Relaxed structures: amorphous Ta68B32

A learned potential made each cell by melting and quenching, and DFT then relaxed it at 0 K.

A cell of the glass, with its volume free (32 B and 68 Ta atoms), relaxed in r2SCAN:
100
Lattice="11.2958 0 0 0 11.2958 0 0 0 11.2958" pbc="T T T"
Ta 7.51 1.374 0.149
B 8.225 3.638 0.133
B 7.185 7.968 0.149
Ta 3.352 4.223 0.347
B 3.467 11.168 0.274
Ta 10.178 10.584 0.421
Ta 5.612 10.344 0.524
Ta 10.325 2.159 0.596
Ta 10.152 5.179 0.581
B 2.658 6.557 0.622
Ta 5.142 6.777 0.699
B 8.542 8.894 0.922
Ta 6.123 4.095 1.101
B 1.358 5.561 1.178
B 10.29 8.316 1.204
B 7.904 10.48 1.174
Ta 1.868 1.125 1.499
B 3.403 10.454 1.806
Ta 8.276 6.723 1.886
Ta 1.037 9.593 1.968
Ta 4.674 1.251 2.056
Ta 0.591 3.695 2.254
Ta 8.579 3.169 2.42
Ta 6.641 8.836 2.52
Ta 3.591 8.255 2.604
Ta 0.33 6.953 2.805
Ta 7.438 0.553 2.894
Ta 3.093 5.362 2.879
B 4.853 10.341 2.912
Ta 10.514 0.843 3.039
B 7.271 4.884 3.033
Ta 9.379 9.456 3.052
Ta 5.676 6.359 3.643
B 9.589 7.362 3.77
Ta 2.907 2.553 3.876
Ta 5.608 3.384 3.869
Ta 9.561 5.13 3.95
Ta 2.845 10.866 4.019
B 10.555 3.038 4.121
B 7.589 4.124 4.546
B 7.228 10.097 4.477
Ta 5.454 0.66 4.8
Ta 1.097 4.636 4.779
Ta 5.082 9.01 4.941
Ta 0.509 9.505 4.883
Ta 2.338 7.27 5
Ta 7.782 8.03 5.024
Ta 8.603 2.173 5.07
Ta 0.581 1.367 5.208
B 2.83 9.384 5.747
B 3.307 1.049 5.8
B 4.253 2.586 5.765
Ta 3.99 4.984 5.791
Ta 10.676 6.891 5.782
Ta 9.035 10.865 5.782
B 5.523 6.839 5.871
Ta 7.857 5.646 6.274
B 4.073 10.604 6.313
B 7.001 1.01 6.362
Ta 10.364 3.832 6.51
Ta 6.351 3.316 6.626
B 10.296 9.133 6.631
B 11.155 10.723 6.669
Ta 2.081 2.722 6.944
B 6.295 7.863 6.993
Ta 6.472 10.185 7.208
Ta 1.563 5.551 7.329
Ta 2.044 10.869 7.33
Ta 3.913 8.201 7.353
Ta 4.875 1.291 7.669
Ta 8.562 8.103 7.741
Ta 10.961 1.422 7.885
Ta 0.666 8.075 7.995
Ta 5.795 5.782 8.058
Ta 8.062 1.331 8.188
B 7.993 4.353 8.219
B 0.323 3.784 8.451
Ta 10.036 5.794 8.502
Ta 3.745 3.86 8.763
Ta 10.286 10.223 8.813
B 2.817 1.293 8.854
B 2.409 9.027 9.098
Ta 4.259 10.491 9.243
Ta 6.009 8.157 9.447
B 6.202 0.682 9.599
Ta 6.438 3.233 9.561
Ta 9.575 3.289 9.612
Ta 3.321 6.569 9.557
B 9.329 0.79 10.037
Ta 7.792 10.177 10.046
B 10.992 0.901 10.107
Ta 1.362 2.569 10.182
Ta 1.007 5.296 10.197
Ta 1.579 11.012 10.228
B 5.167 5.128 10.274
Ta 7.637 5.705 10.299
Ta 9.402 7.838 10.385
Ta 4.3 1.684 10.626
Ta 0.768 8.096 10.866
Ta 3.324 8.846 11.266

A cell of the glass, with its volume free (32 B and 68 Ta atoms), relaxed in r2SCAN:
100
Lattice="11.3176 0 0 0 11.3176 0 0 0 11.3176" pbc="T T T"
Ta 4.282 1.034 0.045
B 4.954 8.485 0.037
Ta 9.877 9.851 0
Ta 2.282 3.964 0.106
B 1.326 6.215 0.099
Ta 9.838 1.518 0.211
Ta 10.701 4.608 0.211
Ta 6.666 9.973 0.383
B 6.336 5.776 0.647
Ta 8.354 7.171 0.946
B 1.967 7.547 1.112
Ta 7.969 3.884 1.207
B 2.609 0.245 1.306
Ta 11.038 7.411 1.527
Ta 3.466 9.243 1.501
Ta 0.714 1.766 1.55
Ta 0.906 9.955 1.64
B 10.423 11.287 1.789
B 6.497 0.332 1.861
Ta 5.724 7.782 1.941
B 9.987 3.112 2.082
Ta 1.696 5.342 2.265
Ta 3.124 2.51 2.39
Ta 4.591 4.834 2.364
Ta 6.075 2.364 2.734
Ta 8.681 1.021 2.758
B 1.662 7.956 2.789
B 2.133 0.274 2.949
Ta 9.946 5.338 2.876
Ta 9.451 9.508 2.885
Ta 4.42 0.028 2.968
Ta 7.078 5.753 3.051
B 7.666 8.1 3.086
B 0.215 8.811 3.554
Ta 3.681 7.005 3.656
Ta 6.871 10.238 3.723
Ta 0.228 3.25 3.829
B 4.691 9.188 3.834
Ta 0.064 0.077 3.92
Ta 8.285 3.438 4.14
B 4.432 3.096 4.342
Ta 2.355 9.475 4.461
Ta 0.749 6.693 4.58
Ta 9.261 7.298 4.601
B 5.052 1.42 4.783
Ta 2.694 4.493 4.835
B 8.975 10.967 4.844
Ta 2.573 1.364 4.982
B 6.143 2.78 5.048
Ta 6.268 7.653 4.959
Ta 5.588 5.01 5.319
B 7.922 5.457 5.273
B 4.247 8.54 5.42
Ta 9.89 1.715 5.64
Ta 10.905 9.62 5.798
Ta 10.248 4.711 5.862
Ta 7.176 0.913 5.97
Ta 4.62 10.747 5.961
B 1.326 8.219 6.082
Ta 8.159 9.155 6.301
B 2.04 10.914 6.29
Ta 3.083 6.946 6.554
Ta 4.427 2.818 6.673
B 1.316 5.414 6.657
Ta 7.557 3.608 6.931
B 9.193 11.152 6.949
Ta 1.32 3.121 6.966
B 2.969 4.699 7.281
Ta 7.936 6.346 7.413
Ta 11.108 7.166 7.352
Ta 0.252 0.557 7.528
B 10.501 2.781 7.527
Ta 5.514 8.435 7.557
Ta 1.974 9.299 7.897
Ta 3.059 0.705 8.117
B 5.261 11.102 8.21
Ta 5.076 5.362 8.301
B 8.029 8.308 8.527
Ta 8.917 1.592 8.619
Ta 10.162 4.667 8.643
Ta 10.21 9.643 8.617
Ta 7.348 10.492 8.702
Ta 5.96 2.079 8.843
B 3.604 7.412 8.88
Ta 1.748 5.729 9.098
Ta 3.266 3.234 9.17
Ta 0.36 2.5 9.631
B 10.622 0.327 9.697
Ta 7.578 4.614 9.821
Ta 4.161 9.653 9.755
B 5.707 0.032 9.948
Ta 9.744 7.081 9.903
Ta 6.38 7.379 10.02
B 8.202 8.821 10.219
B 9.313 3.252 10.28
Ta 1.176 8.357 10.383
Ta 1.47 11.169 10.372
Ta 7.129 1.495 11.247
Ta 5.266 3.726 11.255
Ta 3.753 6.564 11.259

A cell of the glass, with its volume free (32 B and 68 Ta atoms), relaxed in r2SCAN:
100
Lattice="11.2945 0 0 0 11.2945 0 0 0 11.2945" pbc="T T T"
Ta 4.197 6.955 0.119
Ta 8.425 1.739 0.219
B 2.591 10.856 0.293
Ta 1.383 5.057 0.43
B 0.77 10.869 0.419
Ta 6.663 4.928 0.463
Ta 1.944 1.944 0.572
Ta 1.884 8.428 0.672
B 5.482 2.933 0.763
Ta 6.954 8.031 1.086
Ta 4.631 9.828 1.06
Ta 10.594 9.165 1.493
B 3.585 0.437 1.658
Ta 9.87 3.645 1.673
Ta 9.177 6.303 1.7
Ta 8.227 10.54 1.667
B 0.251 6.99 1.848
Ta 10.757 0.999 1.879
Ta 4.143 4.777 1.898
Ta 6.021 0.859 1.988
B 8.428 1.506 2.536
Ta 1.772 10.706 2.552
Ta 1.183 3.328 2.71
Ta 7.03 3.442 2.831
B 11.078 5.36 2.818
Ta 3.835 8.158 2.831
B 1.179 8.342 2.843
Ta 3.804 2.306 2.937
B 6.197 9.759 2.928
Ta 6.335 6.381 3.238
Ta 1.987 6.085 3.255
B 9.301 0.349 3.39
Ta 8.219 8.382 3.849
B 5.105 4.275 3.917
Ta 4.115 11.04 4.064
Ta 10.937 7.251 4.249
Ta 8.887 5.351 4.279
Ta 10.634 10.151 4.268
Ta 7.417 11.19 4.437
Ta 9.683 2.294 4.455
Ta 1.283 1.633 4.849
Ta 5.664 2.063 4.934
B 1.581 10.799 4.876
Ta 4.3 6.518 4.987
Ta 2.042 8.694 4.96
B 7.858 3.262 5.055
Ta 0.224 4.321 5.165
Ta 5.593 9.019 5.179
Ta 3.272 3.976 5.272
B 3.493 1.716 5.595
B 9.457 0.407 5.907
Ta 6.266 4.484 5.868
B 9.271 7.291 5.884
Ta 7.008 7.024 6.335
Ta 1.885 6.117 6.388
B 10.524 6.107 6.394
Ta 8.498 9.685 6.636
Ta 7.741 1.69 6.844
Ta 2.827 11.08 6.818
Ta 9 4.427 6.888
Ta 0.117 10.803 6.938
Ta 10.637 2.155 7.239
Ta 0.176 8.078 7.155
Ta 3.646 8.343 7.163
Ta 5.436 0.061 7.271
Ta 1.962 2.791 7.521
Ta 4.797 2.779 7.712
Ta 4.466 5.737 7.874
B 7.17 5.353 7.994
B 7.267 3.602 8.087
Ta 6.206 8.953 8.242
B 1.788 9.514 8.214
Ta 9.028 7.096 8.332
B 9.934 9.393 8.289
B 7.331 11.099 8.36
B 3.563 0.933 8.624
Ta 0.23 5.061 8.556
B 8.789 2.613 8.739
Ta 9.414 0.305 8.992
B 4.457 7.747 9.241
B 6.203 4.42 9.257
Ta 2.142 7.156 9.313
Ta 1.435 0.593 9.458
B 3.03 2.339 9.52
Ta 3.561 9.849 9.639
Ta 6.633 2.153 9.657
Ta 6.494 6.705 9.709
Ta 0.231 9.465 9.849
B 1.712 3.426 9.889
Ta 8.66 4.632 9.893
Ta 10.826 2.644 10.289
Ta 4.085 4.149 10.335
Ta 8.651 9.163 10.321
B 5.439 8.643 10.473
Ta 6.452 10.724 10.46
Ta 10.818 6.978 10.67
B 8.445 6.86 10.783
Ta 4.352 1.16 10.907
B 10.635 4.775 10.94
B 10.2 11.078 11.211

A cell of the glass, with its volume free (32 B and 68 Ta atoms), relaxed in r2SCAN:
100
Lattice="11.2989 0 0 0 11.2989 0 0 0 11.2989" pbc="T T T"
B 0.285 2.979 0.093
Ta 1.317 6.686 0.117
B 1.359 1.467 0.18
B 1.202 9.535 0.232
B 4.637 3.471 0.702
Ta 5.864 10.715 0.719
B 10.767 1.541 0.84
B 0.466 4.467 1.021
Ta 9.515 3.564 1.201
Ta 2.984 11.121 1.207
Ta 8.76 0.359 1.255
Ta 6.565 4.372 1.382
Ta 4.076 5.954 1.448
Ta 10.494 6.216 1.773
Ta 10.353 8.871 1.804
B 8.433 7.415 1.856
B 7.776 2.382 2.136
Ta 1.986 8.298 2.128
Ta 0.436 11.13 2.083
B 8.398 5.591 2.167
Ta 1.025 2.551 2.345
Ta 4.708 8.737 2.314
Ta 5.531 1.778 2.386
Ta 1.64 5.342 2.778
Ta 3.653 3.586 2.889
Ta 6.482 6.686 2.855
B 4.448 11.063 2.86
Ta 7.58 9.364 2.951
B 9.627 10.685 3.346
Ta 9.915 1.77 3.471
B 5.395 4.807 3.679
Ta 7.775 3.969 3.907
Ta 7.566 0.912 3.997
Ta 9.042 6.898 4.127
Ta 3.653 6.823 4.243
Ta 0.442 7.593 4.218
Ta 3.014 9.65 4.232
Ta 3.081 1.21 4.305
B 1.685 3.516 4.306
B 9.683 9.175 4.265
Ta 10.658 4.432 4.442
B 5.615 8.239 4.503
Ta 5.584 10.647 4.711
B 4.102 4.709 4.948
Ta 0.452 10.67 4.867
Ta 5.515 2.943 5.455
B 3.029 3.337 5.478
Ta 6.111 6.004 5.541
Ta 1.725 5.36 5.809
Ta 9.157 11.022 5.786
Ta 0.705 2.201 5.864
B 10.676 6.143 6.04
Ta 7.458 8.498 5.962
B 4.752 0.953 6.077
Ta 8.491 5.294 6.423
Ta 10.374 8.481 6.436
Ta 8.721 2.461 6.485
Ta 4.546 8.005 6.748
Ta 1.798 8.334 6.651
Ta 3.578 10.489 6.864
Ta 4.155 4.836 7.184
Ta 6.657 0.113 7.274
Ta 3.102 1.804 7.374
B 0.375 6.655 7.448
Ta 10.92 4.297 7.502
B 6.403 4.566 7.535
B 1.974 3.875 7.613
Ta 0 11.288 7.688
B 8.926 0.578 7.971
Ta 5.659 2.429 8.347
Ta 8.848 9.509 8.329
Ta 6.722 6.795 8.473
B 7.894 1.839 8.593
Ta 9.57 6.795 8.61
B 3.07 8.581 8.578
B 4.401 0.296 8.743
Ta 2.272 6.083 8.758
B 3.231 3.611 8.975
Ta 8.15 4.134 9.026
Ta 5.478 9.46 9.106
Ta 1.142 2.397 9.216
B 4.481 7.148 9.213
Ta 0.454 8.448 9.303
Ta 2.244 10.806 9.428
B 5.649 0.479 9.918
Ta 9.793 2.103 9.898
Ta 5.181 4.738 9.965
Ta 7.871 11.267 9.984
Ta 10.843 4.917 10.291
B 4.225 10.847 10.479
Ta 3.864 1.812 10.571
B 3.612 6.327 10.607
Ta 10.904 10.972 10.591
B 10.325 7.198 10.858
Ta 3.396 8.618 10.941
Ta 6.906 2.288 11.04
Ta 8.364 8.791 11.042
Ta 8.228 6.009 11.146
Ta 2.454 4.11 11.219
Ta 5.874 7.456 11.286

A cell of the glass, with its volume free (32 B and 68 Ta atoms), relaxed in r2SCAN:
100
Lattice="11.3048 0 0 0 11.3048 0 0 0 11.3048" pbc="T T T"
Ta 5.615 3.28 0.17
B 4.061 4.993 0.234
Ta 2.178 9.701 0.291
Ta 2.23 3.654 0.369
B 10.198 5.423 0.499
Ta 8.424 10.326 0.475
B 9.988 0.893 0.802
Ta 5.628 6.504 0.779
Ta 8.093 2.257 0.959
B 3.662 8.018 1.027
Ta 3.75 1.232 1.157
Ta 5.417 9.675 1.177
Ta 0.924 1.358 1.446
B 9.34 4.138 1.5
B 9.674 8.468 1.71
B 4.199 3.931 1.831
B 10.19 2.452 1.865
Ta 11.096 10.166 1.995
Ta 0.439 7.195 2.122
B 2.321 10.91 2.109
Ta 0.308 4.441 2.259
Ta 3.203 5.96 2.251
Ta 8.938 6.408 2.288
Ta 6.899 4.401 2.389
Ta 6.252 0.588 2.51
B 4.505 7.887 2.504
B 5.116 2.741 2.752
B 3.968 10.965 2.782
Ta 2.459 8.766 3.033
Ta 9.062 0.638 3.1
Ta 8.001 9.307 3.082
Ta 2.566 3.222 3.442
Ta 6.286 7.069 3.453
B 10.142 8.151 3.507
Ta 9.302 3.53 3.767
Ta 0.123 1.906 3.942
B 3.997 7.27 4.144
Ta 2.137 0.023 4.31
Ta 4.828 4.63 4.34
Ta 4.919 9.599 4.303
B 0.528 7.864 4.487
Ta 6.992 2.431 4.616
Ta 10.544 5.861 4.594
Ta 4.413 1.473 4.721
Ta 2.083 6.035 4.824
Ta 10.827 10.08 4.784
Ta 7.608 5.416 5.06
B 6.771 8.661 5.112
Ta 7.222 10.949 5.379
B 2.035 2.031 5.465
Ta 8.876 8.02 5.512
Ta 2.387 8.829 5.826
Ta 9.576 1.084 5.941
B 3.966 10.898 5.954
B 0.611 1.03 6.064
Ta 5.298 6.898 6.124
Ta 0.436 3.538 6.268
Ta 3.313 3.678 6.551
Ta 8.993 3.784 6.683
B 9.123 10.058 6.67
B 9.553 6.224 6.811
B 7.583 1.838 6.904
B 1.779 5.23 6.92
Ta 0.392 7.087 6.929
Ta 6.103 3.797 6.987
Ta 2.54 0.646 7.325
Ta 0.008 10.366 7.416
Ta 5.529 1.001 7.504
Ta 7.04 8.97 7.53
Ta 4.427 9.364 7.521
Ta 7.61 6.092 7.924
Ta 3.183 6.578 8.079
Ta 10.853 1.551 8.3
B 5.601 7.328 8.377
B 10.417 3.599 8.535
Ta 9.614 8.363 8.507
Ta 8.354 11.265 8.501
B 6.055 10.568 8.836
Ta 1.253 4.385 8.944
Ta 1.826 9.001 8.984
B 5.859 2.823 9.139
Ta 8.067 2.951 9.22
Ta 10.033 5.623 9.248
B 0.774 6.89 9.189
Ta 3.758 2.494 9.398
Ta 5.434 5.302 9.456
Ta 3.983 10.999 9.83
B 3.298 4.802 9.868
Ta 1.59 1.092 10.089
Ta 4.561 8.333 10.141
Ta 7.495 7.773 10.314
B 6.538 9.857 10.342
Ta 10.865 10.749 10.38
B 9.036 1.07 10.47
Ta 6.368 0.837 10.56
Ta 10.598 3.15 10.908
Ta 2.357 6.642 10.908
Ta 10.718 7.856 11
Ta 7.998 5.079 11.109
B 0.458 5.307 11.142

A cell of the glass, with its volume free (32 B and 68 Ta atoms), relaxed in r2SCAN:
100
Lattice="11.3058 0 0 0 11.3058 0 0 0 11.3058" pbc="T T T"
B 1.993 9.386 0.048
Ta 9.665 10.417 0.05
B 5.767 10.23 0.313
B 1.351 3.478 0.413
Ta 3.497 2.432 0.561
Ta 9.385 7.434 0.553
Ta 3.526 10.94 0.643
Ta 2.313 7.137 0.707
Ta 8.239 1.173 1.235
Ta 6.233 3.637 1.171
B 4.125 4.505 1.195
B 10.653 0.64 1.261
B 0.047 3.9 1.639
Ta 4.864 8.537 1.744
B 2.689 9.13 1.734
Ta 7.547 9.613 1.743
Ta 9.003 4.426 1.754
Ta 0.6 9.775 1.931
Ta 1.261 1.786 1.994
Ta 7.068 6.627 1.966
Ta 5.594 0.644 2.266
Ta 2.146 4.723 2.269
Ta 11.133 6.357 2.514
B 3.394 1.151 2.555
Ta 10.142 2.155 2.978
Ta 4.559 5.941 3.025
B 7.51 0.183 3.323
Ta 4.468 3.144 3.408
B 6.59 4.665 3.47
Ta 9.69 10.651 3.545
Ta 2.19 7.665 3.553
Ta 8.931 7.85 3.62
B 0.679 0.289 3.659
Ta 7.535 2.565 3.692
Ta 3.355 10.236 3.681
B 11.151 8.461 3.767
B 4.168 0.93 4.02
Ta 0.336 3.989 4.16
B 4.489 8.142 4.258
Ta 6.51 9.469 4.273
Ta 8.803 5.104 4.563
Ta 2.298 1.798 4.708
B 8.007 0.004 5.04
B 9.695 3.066 4.986
Ta 6.352 6.574 5.081
Ta 0.922 9.979 5.129
B 3.968 6.805 5.192
Ta 5.895 1.127 5.264
B 10.15 8.916 5.338
B 8.556 9.658 5.279
Ta 2.516 5.017 5.4
Ta 11.221 6.805 5.433
Ta 11.167 1.418 5.64
Ta 6.239 4.036 6.092
Ta 2.437 8.059 6.378
Ta 8.451 1.931 6.474
B 1.332 3.115 6.542
Ta 8.293 7.884 6.562
Ta 3.812 11.249 6.575
Ta 5.069 8.542 6.679
Ta 10.542 4.242 6.787
B 8.235 5.388 6.822
Ta 3.775 2.969 6.908
Ta 9.8 10.749 6.881
Ta 7.005 10.553 7.036
B 1.907 1.575 7.21
Ta 11.117 8.461 7.602
Ta 3.943 5.939 7.735
Ta 1.417 10.657 7.957
Ta 6.002 1.765 8.091
Ta 1.073 6.012 8.167
Ta 6.661 6.253 8.279
Ta 11.022 1.804 8.409
B 6.58 8.607 8.354
Ta 8.449 3.703 8.574
Ta 9.617 6.401 8.842
B 5.097 7.806 8.981
B 10.793 4.224 9.135
Ta 8.701 9.191 9.059
B 10.635 10.637 9.115
Ta 3.348 1.164 9.233
Ta 1.83 3.548 9.242
Ta 8.393 0.838 9.342
Ta 2.825 8.09 9.284
Ta 5.021 10.175 9.326
Ta 4.818 3.906 9.587
B 2.739 5.71 9.877
B 2.619 10.296 9.937
B 6.876 3.086 10.029
Ta 0.141 8.544 10.316
Ta 0.893 0.357 10.739
Ta 7.758 5.32 10.743
Ta 6.802 8.194 10.689
Ta 5.82 1.222 10.808
B 7.342 10.718 10.945
Ta 4.871 6.271 11.047
Ta 10.47 2.658 11.136
B 8.175 2.98 11.115
Ta 0.23 5.422 11.055
B 2.713 4.651 11.268
